Relaxed structures from a DFT study of the reaction NbH3Cp2* → NbH2Cp2* + H* on Si-terminated NbSi2(10-12) precovered with 4.9 I per nm²

They can include metastable forms and reference structures, such as a clean host or a free molecule. Learned potentials proposed many of the starting structures, and made any amorphous part.

A slab (I10Nb36Si80), relaxed in rev-vdW-DF2 with the first 60 atoms held:
126
Lattice="14.3393 0 0 -1.4309 14.2677 0 0 0 25" pbc="T T F"
Si 10.837 1.617 6
Si 6.56 2.243 6.037
Si -0.275 5.184 6
Si 9.787 5.81 6.037
Si 2.952 8.751 6
Si 13.014 9.377 6.037
Si 6.179 12.318 6
Si 1.902 12.944 6.037
Si 13.782 0.504 6.487
Si 2.67 4.071 6.487
Si 5.897 7.638 6.487
Si 9.124 11.205 6.487
Nb 8.364 0.541 6.881
Si 4.105 1.081 6.863
Nb 11.592 4.108 6.881
Si 7.332 4.648 6.863
Nb 0.479 7.675 6.881
Si 10.559 8.215 6.863
Nb 3.706 11.241 6.881
Si -0.553 11.782 6.863
Nb 0.284 2.986 7.313
Nb 3.511 6.553 7.313
Nb 6.738 10.12 7.313
Nb 9.965 13.687 7.313
Nb 1.702 0.082 7.744
Nb 4.929 3.648 7.744
Nb 8.156 7.215 7.744
Nb 11.384 10.782 7.744
Si 9.119 3.031 7.763
Si 12.346 6.598 7.763
Si 1.234 10.165 7.763
Si 4.461 13.732 7.763
Si 12.238 1.901 8.138
Si 1.126 5.468 8.138
Si 4.353 9.035 8.138
Si 7.58 12.602 8.138
Si 6.803 2.023 8.588
Si 2.526 2.649 8.626
Si 10.03 5.59 8.588
Si 5.753 6.216 8.626
Si 13.257 9.157 8.588
Si 8.981 9.783 8.626
Si 2.145 12.724 8.588
Si 12.208 13.35 8.626
Si 9.748 0.911 9.076
Si 12.975 4.478 9.076
Si 1.863 8.045 9.076
Si 5.09 11.611 9.076
Nb 4.331 0.947 9.47
Si 0.071 1.487 9.451
Nb 7.558 4.514 9.47
Si 3.298 5.054 9.451
Nb 10.785 8.081 9.47
Si 6.525 8.621 9.451
Nb -0.327 11.648 9.47
Si 9.753 12.188 9.451
Nb 10.589 3.393 9.901
Nb -0.523 6.959 9.901
Nb 2.704 10.526 9.901
Nb 5.931 14.093 9.901
Nb 12.016 0.506 10.286
Si 5.1 3.436 10.321
Nb 0.898 4.063 10.282
Si 8.32 7.003 10.326
Nb 4.131 7.64 10.286
Si 11.554 10.57 10.321
Nb 7.353 11.196 10.282
Si 0.435 14.137 10.326
Si 8.229 2.292 10.707
Si 11.45 5.865 10.705
Si 0.344 9.426 10.707
Si 3.565 12.999 10.705
Si 12.839 3.073 11.147
Si 1.719 6.614 11.121
Si 4.954 10.207 11.147
Si 8.174 13.748 11.121
Si 2.686 2.408 11.24
Si 5.913 5.975 11.234
Si 9.14 9.541 11.24
Si 12.367 13.109 11.234
Si 5.73 1.307 11.737
Si 8.964 4.88 11.74
Si 12.184 8.441 11.737
Si 1.079 12.014 11.74
Nb 0.273 1.388 11.991
Nb 3.505 4.947 12
Nb 6.727 8.522 11.991
Nb 9.959 12.081 12
Si 10.484 1.863 12.182
Si 13.712 5.428 12.177
Si 2.599 8.997 12.182
Si 5.827 12.562 12.177
Nb 3.348 0.204 12.441
Nb 6.58 3.773 12.434
Nb 9.802 7.338 12.441
Nb 13.034 10.907 12.434
Nb 11.23 4.383 12.838
Nb 3.345 11.517 12.838
Si 12.295 0.377 12.907
Nb 7.987 0.829 12.865
Si 1.145 3.892 12.911
Si 4.41 7.511 12.907
Nb 0.102 7.963 12.865
Si 7.599 11.026 12.911
Si 4.228 2.75 13.103
Si 7.435 6.32 13.108
Si 10.682 9.884 13.103
Si -0.45 13.454 13.108
Si 8.907 3.134 13.512
Si 2.072 6.47 13.525
Si 12.137 6.674 13.511
Si 1.022 10.268 13.512
Si 8.527 13.603 13.526
Si 4.252 13.807 13.511
Si 13.223 2.887 13.733
Si 5.338 10.021 13.733
I 3.166 1.518 15.115
I 6.342 5.079 15.121
I 9.62 8.652 15.115
I 12.796 12.213 15.12
I 6.908 0.458 15.588
I 10.146 4.061 15.558
I 13.362 7.592 15.588
I 2.261 11.195 15.558
I 13.658 2.267 16.179
I 5.773 9.4 16.179

A slab (I10Nb36Si80), relaxed in rev-vdW-DF2 with the first 60 atoms held:
126
Lattice="14.3393 0 0 -1.4309 14.2677 0 0 0 25" pbc="T T F"
Si 10.837 1.617 6
Si 6.56 2.243 6.037
Si -0.275 5.184 6
Si 9.787 5.81 6.037
Si 2.952 8.751 6
Si 13.014 9.377 6.037
Si 6.179 12.318 6
Si 1.902 12.944 6.037
Si 13.782 0.504 6.487
Si 2.67 4.071 6.487
Si 5.897 7.638 6.487
Si 9.124 11.205 6.487
Nb 8.364 0.541 6.881
Si 4.105 1.081 6.863
Nb 11.592 4.108 6.881
Si 7.332 4.648 6.863
Nb 0.479 7.675 6.881
Si 10.559 8.215 6.863
Nb 3.706 11.241 6.881
Si -0.553 11.782 6.863
Nb 0.284 2.986 7.313
Nb 3.511 6.553 7.313
Nb 6.738 10.12 7.313
Nb 9.965 13.687 7.313
Nb 1.702 0.082 7.744
Nb 4.929 3.648 7.744
Nb 8.156 7.215 7.744
Nb 11.384 10.782 7.744
Si 9.119 3.031 7.763
Si 12.346 6.598 7.763
Si 1.234 10.165 7.763
Si 4.461 13.732 7.763
Si 12.238 1.901 8.138
Si 1.126 5.468 8.138
Si 4.353 9.035 8.138
Si 7.58 12.602 8.138
Si 6.803 2.023 8.588
Si 2.526 2.649 8.626
Si 10.03 5.59 8.588
Si 5.753 6.216 8.626
Si 13.257 9.157 8.588
Si 8.981 9.783 8.626
Si 2.145 12.724 8.588
Si 12.208 13.35 8.626
Si 9.748 0.911 9.076
Si 12.975 4.478 9.076
Si 1.863 8.045 9.076
Si 5.09 11.611 9.076
Nb 4.331 0.947 9.47
Si 0.071 1.487 9.451
Nb 7.558 4.514 9.47
Si 3.298 5.054 9.451
Nb 10.785 8.081 9.47
Si 6.525 8.621 9.451
Nb -0.327 11.648 9.47
Si 9.753 12.188 9.451
Nb 10.589 3.393 9.901
Nb -0.523 6.959 9.901
Nb 2.704 10.526 9.901
Nb 5.931 14.093 9.901
Nb 12.009 0.495 10.281
Si 5.098 3.434 10.323
Nb 0.9 4.066 10.284
Si 8.322 7.005 10.324
Nb 4.132 7.64 10.284
Si 11.549 10.571 10.322
Nb 7.355 11.203 10.286
Si 0.441 14.135 10.322
Si 8.224 2.296 10.706
Si 11.454 5.859 10.71
Si 0.343 9.428 10.707
Si 3.568 12.998 10.703
Si 12.83 3.052 11.126
Si 1.72 6.616 11.12
Si 4.956 10.208 11.147
Si 8.18 13.768 11.146
Si 2.683 2.406 11.237
Si 5.912 5.974 11.235
Si 9.143 9.545 11.238
Si 12.368 13.111 11.238
Si 5.742 1.304 11.743
Si 8.954 4.877 11.739
Si 12.181 8.452 11.735
Si 1.082 12.012 11.738
Nb 0.277 1.381 11.999
Nb 3.504 4.948 11.998
Nb 6.728 8.523 11.992
Nb 9.956 12.089 11.992
Si 10.482 1.86 12.179
Si 13.725 5.433 12.193
Si 2.603 8.998 12.18
Si 5.815 12.556 12.17
Nb 3.355 0.203 12.434
Nb 6.576 3.77 12.438
Nb 9.801 7.342 12.442
Nb 13.032 10.91 12.436
Nb 8.007 0.808 12.841
Nb 3.349 11.517 12.838
Si 12.246 0.31 12.91
Si 1.164 3.897 12.915
Nb 11.21 4.396 12.868
Si 4.42 7.516 12.907
Nb 0.101 7.971 12.864
Si 7.616 11.067 12.909
Si 4.221 2.741 13.099
Si 7.432 6.323 13.11
Si 10.669 9.897 13.111
Si -0.428 13.449 13.101
Si 13.119 2.829 13.53
Si 8.901 3.105 13.511
Si 2.096 6.504 13.523
Si 12.132 6.691 13.509
Si 1.029 10.272 13.512
Si 4.256 13.816 13.512
Si 5.375 10.059 13.735
Si 8.537 13.544 13.736
I 3.15 1.5 15.133
I 6.337 5.081 15.12
I 9.59 8.667 15.105
I 12.846 12.221 15.116
I 6.931 0.45 15.56
I 10.102 4.06 15.584
I 13.348 7.642 15.585
I 2.283 11.175 15.562
I 5.781 9.404 16.172
I 8.996 12.946 16.179

A slab (I10Nb36Si80), relaxed in rev-vdW-DF2 with the first 60 atoms held:
126
Lattice="14.3393 0 0 -1.4309 14.2677 0 0 0 25" pbc="T T F"
Si 10.837 1.617 6
Si 6.56 2.243 6.037
Si -0.275 5.184 6
Si 9.787 5.81 6.037
Si 2.952 8.751 6
Si 13.014 9.377 6.037
Si 6.179 12.318 6
Si 1.902 12.944 6.037
Si 13.782 0.504 6.487
Si 2.67 4.071 6.487
Si 5.897 7.638 6.487
Si 9.124 11.205 6.487
Nb 8.364 0.541 6.881
Si 4.105 1.081 6.863
Nb 11.592 4.108 6.881
Si 7.332 4.648 6.863
Nb 0.479 7.675 6.881
Si 10.559 8.215 6.863
Nb 3.706 11.241 6.881
Si -0.553 11.782 6.863
Nb 0.284 2.986 7.313
Nb 3.511 6.553 7.313
Nb 6.738 10.12 7.313
Nb 9.965 13.687 7.313
Nb 1.702 0.082 7.744
Nb 4.929 3.648 7.744
Nb 8.156 7.215 7.744
Nb 11.384 10.782 7.744
Si 9.119 3.031 7.763
Si 12.346 6.598 7.763
Si 1.234 10.165 7.763
Si 4.461 13.732 7.763
Si 12.238 1.901 8.138
Si 1.126 5.468 8.138
Si 4.353 9.035 8.138
Si 7.58 12.602 8.138
Si 6.803 2.023 8.588
Si 2.526 2.649 8.626
Si 10.03 5.59 8.588
Si 5.753 6.216 8.626
Si 13.257 9.157 8.588
Si 8.981 9.783 8.626
Si 2.145 12.724 8.588
Si 12.208 13.35 8.626
Si 9.748 0.911 9.076
Si 12.975 4.478 9.076
Si 1.863 8.045 9.076
Si 5.09 11.611 9.076
Nb 4.331 0.947 9.47
Si 0.071 1.487 9.451
Nb 7.558 4.514 9.47
Si 3.298 5.054 9.451
Nb 10.785 8.081 9.47
Si 6.525 8.621 9.451
Nb -0.327 11.648 9.47
Si 9.753 12.188 9.451
Nb 10.589 3.393 9.901
Nb -0.523 6.959 9.901
Nb 2.704 10.526 9.901
Nb 5.931 14.093 9.901
Nb 12.01 0.5 10.284
Si 5.098 3.437 10.325
Nb 0.9 4.08 10.308
Si 8.319 7.003 10.321
Nb 4.125 7.636 10.289
Si 11.557 10.565 10.322
Nb 7.353 11.195 10.283
Si 0.435 14.135 10.326
Si 8.231 2.294 10.709
Si 11.434 5.88 10.702
Si 0.352 9.423 10.71
Si 3.569 12.999 10.706
Si 12.835 3.067 11.147
Si 1.741 6.697 11.141
Si 4.949 10.197 11.149
Si 8.175 13.75 11.126
Si 2.695 2.408 11.234
Si 5.921 5.985 11.246
Si 12.369 13.105 11.232
Si 9.138 9.541 11.253
Si 5.735 1.315 11.739
Si 8.975 4.886 11.74
Si 12.173 8.441 11.72
Si 1.084 12.024 11.733
Nb 0.263 1.375 11.986
Nb 3.515 4.969 11.997
Nb 6.738 8.528 11.989
Nb 9.962 12.077 12.007
Si 10.485 1.861 12.179
Si 13.704 5.399 12.162
Si 2.609 8.982 12.216
Si 5.831 12.554 12.181
Nb 3.352 0.209 12.44
Nb 6.587 3.779 12.435
Nb 9.819 7.326 12.412
Nb 13.039 10.915 12.432
Nb 11.245 4.401 12.848
Nb 3.35 11.519 12.841
Si 12.262 0.308 12.9
Nb 7.994 0.831 12.868
Si 1.083 3.697 12.933
Si 4.41 7.435 12.914
Nb 0.064 7.968 12.885
Si 7.591 10.989 12.915
Si 4.23 2.768 13.104
Si 7.445 6.337 13.123
Si 10.716 9.874 13.101
Si -0.449 13.456 13.112
Si 8.913 3.142 13.508
Si 1.624 5.935 13.458
Si 12.187 6.745 13.517
Si 1.021 10.286 13.496
Si 8.42 13.479 13.53
Si 4.256 13.814 13.508
Si 13.01 2.661 13.726
Si 5.303 9.96 13.724
I 3.164 1.526 15.113
I 6.371 5.082 15.13
I 12.803 12.23 15.124
I 9.945 8.526 15.172
I 6.902 0.478 15.591
I 10.141 4.084 15.558
I 2.263 11.211 15.561
I 0.996 7.121 15.651
I 13.551 2.114 16.171
I 5.821 9.384 16.163

A slab (I10Nb36Si80), relaxed in rev-vdW-DF2 with the first 60 atoms held:
126
Lattice="14.3393 0 0 -1.4309 14.2677 0 0 0 25" pbc="T T F"
Si 10.837 1.617 6
Si 6.56 2.243 6.037
Si -0.275 5.184 6
Si 9.787 5.81 6.037
Si 2.952 8.751 6
Si 13.014 9.377 6.037
Si 6.179 12.318 6
Si 1.902 12.944 6.037
Si 13.782 0.504 6.487
Si 2.67 4.071 6.487
Si 5.897 7.638 6.487
Si 9.124 11.205 6.487
Nb 8.364 0.541 6.881
Si 4.105 1.081 6.863
Nb 11.592 4.108 6.881
Si 7.332 4.648 6.863
Nb 0.479 7.675 6.881
Si 10.559 8.215 6.863
Nb 3.706 11.241 6.881
Si -0.553 11.782 6.863
Nb 0.284 2.986 7.313
Nb 3.511 6.553 7.313
Nb 6.738 10.12 7.313
Nb 9.965 13.687 7.313
Nb 1.702 0.082 7.744
Nb 4.929 3.648 7.744
Nb 8.156 7.215 7.744
Nb 11.384 10.782 7.744
Si 9.119 3.031 7.763
Si 12.346 6.598 7.763
Si 1.234 10.165 7.763
Si 4.461 13.732 7.763
Si 12.238 1.901 8.138
Si 1.126 5.468 8.138
Si 4.353 9.035 8.138
Si 7.58 12.602 8.138
Si 6.803 2.023 8.588
Si 2.526 2.649 8.626
Si 10.03 5.59 8.588
Si 5.753 6.216 8.626
Si 13.257 9.157 8.588
Si 8.981 9.783 8.626
Si 2.145 12.724 8.588
Si 12.208 13.35 8.626
Si 9.748 0.911 9.076
Si 12.975 4.478 9.076
Si 1.863 8.045 9.076
Si 5.09 11.611 9.076
Nb 4.331 0.947 9.47
Si 0.071 1.487 9.451
Nb 7.558 4.514 9.47
Si 3.298 5.054 9.451
Nb 10.785 8.081 9.47
Si 6.525 8.621 9.451
Nb -0.327 11.648 9.47
Si 9.753 12.188 9.451
Nb 10.589 3.393 9.901
Nb -0.523 6.959 9.901
Nb 2.704 10.526 9.901
Nb 5.931 14.093 9.901
Nb 12.009 0.497 10.287
Si 5.098 3.433 10.325
Nb 0.905 4.071 10.287
Si 8.322 7.002 10.323
Nb 4.123 7.631 10.284
Si 11.55 10.57 10.327
Nb 7.353 11.212 10.309
Si 0.438 14.134 10.32
Si 8.233 2.289 10.71
Si 11.46 5.861 10.709
Si 0.342 9.434 10.705
Si 3.55 13.013 10.703
Si 12.831 3.052 11.127
Si 1.727 6.633 11.146
Si 4.949 10.195 11.146
Si 8.193 13.83 11.141
Si 2.683 2.406 11.249
Si 5.916 5.973 11.235
Si 9.149 9.542 11.23
Si 12.374 13.118 11.25
Si 5.715 1.311 11.723
Si 8.957 4.894 11.728
Si 12.199 8.453 11.738
Si 1.093 12.011 11.743
Nb 0.285 1.388 11.996
Nb 3.501 4.95 11.997
Nb 6.717 8.506 11.985
Nb 9.967 12.103 11.997
Si 10.501 1.861 12.22
Si 13.725 5.42 12.194
Si 2.589 8.99 12.169
Si 5.812 12.53 12.159
Nb 3.368 0.191 12.412
Nb 6.576 3.782 12.438
Nb 9.808 7.345 12.436
Nb 13.041 10.911 12.435
Nb 0.127 7.952 12.839
Si 12.269 0.273 12.923
Nb 7.946 0.832 12.886
Si 1.183 3.9 12.912
Nb 11.215 4.408 12.868
Si 4.357 7.444 12.904
Si 7.533 10.819 12.934
Nb 3.362 11.528 12.851
Si 4.241 2.748 13.106
Si 7.44 6.333 13.114
Si 10.685 9.898 13.101
Si -0.424 13.462 13.117
Si 13.132 2.836 13.527
Si 8.896 3.145 13.496
Si 12.148 6.709 13.506
Si 1.03 10.259 13.508
Si 8.056 13.051 13.452
Si 4.298 13.878 13.515
Si 2.068 6.397 13.73
Si 5.127 9.792 13.73
I 6.344 5.122 15.106
I 9.62 8.658 15.114
I 12.846 12.206 15.138
I 3.462 1.394 15.176
I 10.097 4.119 15.584
I 13.39 7.629 15.561
I 2.265 11.175 15.56
I 7.44 14.243 15.651
I 2.495 5.748 16.165
I 5.684 9.256 16.169

A slab (I10Nb36Si80), relaxed in rev-vdW-DF2 with the first 60 atoms held:
126
Lattice="14.3393 0 0 -1.4309 14.2677 0 0 0 25" pbc="T T F"
Si 10.837 1.617 6
Si 6.56 2.243 6.037
Si -0.275 5.184 6
Si 9.787 5.81 6.037
Si 2.952 8.751 6
Si 13.014 9.377 6.037
Si 6.179 12.318 6
Si 1.902 12.944 6.037
Si 13.782 0.504 6.487
Si 2.67 4.071 6.487
Si 5.897 7.638 6.487
Si 9.124 11.205 6.487
Nb 8.364 0.541 6.881
Si 4.105 1.081 6.863
Nb 11.592 4.108 6.881
Si 7.332 4.648 6.863
Nb 0.479 7.675 6.881
Si 10.559 8.215 6.863
Nb 3.706 11.241 6.881
Si -0.553 11.782 6.863
Nb 0.284 2.986 7.313
Nb 3.511 6.553 7.313
Nb 6.738 10.12 7.313
Nb 9.965 13.687 7.313
Nb 1.702 0.082 7.744
Nb 4.929 3.648 7.744
Nb 8.156 7.215 7.744
Nb 11.384 10.782 7.744
Si 9.119 3.031 7.763
Si 12.346 6.598 7.763
Si 1.234 10.165 7.763
Si 4.461 13.732 7.763
Si 12.238 1.901 8.138
Si 1.126 5.468 8.138
Si 4.353 9.035 8.138
Si 7.58 12.602 8.138
Si 6.803 2.023 8.588
Si 2.526 2.649 8.626
Si 10.03 5.59 8.588
Si 5.753 6.216 8.626
Si 13.257 9.157 8.588
Si 8.981 9.783 8.626
Si 2.145 12.724 8.588
Si 12.208 13.35 8.626
Si 9.748 0.911 9.076
Si 12.975 4.478 9.076
Si 1.863 8.045 9.076
Si 5.09 11.611 9.076
Nb 4.331 0.947 9.47
Si 0.071 1.487 9.451
Nb 7.558 4.514 9.47
Si 3.298 5.054 9.451
Nb 10.785 8.081 9.47
Si 6.525 8.621 9.451
Nb -0.327 11.648 9.47
Si 9.753 12.188 9.451
Nb 10.589 3.393 9.901
Nb -0.523 6.959 9.901
Nb 2.704 10.526 9.901
Nb 5.931 14.093 9.901
Nb 12.002 0.505 10.281
Si 5.094 3.429 10.322
Nb 0.901 4.076 10.311
Si 8.306 6.989 10.316
Nb 4.118 7.633 10.298
Si 11.541 10.575 10.317
Nb 7.352 11.211 10.287
Si 0.449 14.168 10.333
Si 8.218 2.313 10.702
Si 11.447 5.853 10.709
Si 0.356 9.414 10.726
Si 3.579 13.01 10.696
Si 2.736 2.446 11.208
Si 12.861 3.083 11.167
Si 5.951 6 11.235
Si 1.71 6.632 11.189
Si 9.12 9.541 11.24
Si 4.96 10.2 11.154
Si 12.341 13.106 11.201
Si 8.17 13.782 11.156
Si 5.751 1.292 11.686
Si 8.948 4.909 11.707
Si 12.199 8.479 11.713
Si 1.132 12.007 11.698
Nb 3.544 4.964 12.004
Nb 6.741 8.503 12.032
Nb 9.94 12.105 11.995
Nb 0.319 1.415 12.12
Si 10.481 1.865 12.233
Si 13.655 5.44 12.183
Si 2.611 9.008 12.213
Si 5.796 12.578 12.207
Nb 3.359 0.228 12.438
Nb 6.616 3.772 12.395
Nb 9.809 7.35 12.385
Nb 13.048 10.91 12.396
Nb 7.988 0.867 12.823
Nb 3.379 11.574 12.836
Si 12.234 0.197 12.897
Si 1.165 4.073 12.929
Nb 11.196 4.428 12.874
Si 4.411 7.472 12.915
Si 7.593 11.024 12.897
Nb 0.115 7.98 12.961
Si -0.463 13.357 13.028
Si 4.285 2.722 13.081
Si 10.688 9.91 13.068
Si 7.388 6.198 13.206
Si 1.033 10.324 13.504
Si 8.906 3.238 13.551
Si 12.142 6.758 13.555
Si 4.307 13.996 13.597
Si 12.762 2.475 13.7
Si 5.305 10.016 13.727
Si 8.27 13.381 13.734
Si 2.196 6.452 13.767
I 2.016 1.491 14.686
I 9.847 8.643 15.106
I 12.814 12.177 15.085
I 2.271 11.28 15.534
I 11.651 5.254 15.663
I -0.208 8.197 15.782
I 12.724 1.719 16.146
I 2.856 5.733 16.104
I 5.776 9.319 16.122
I 8.591 12.76 16.173
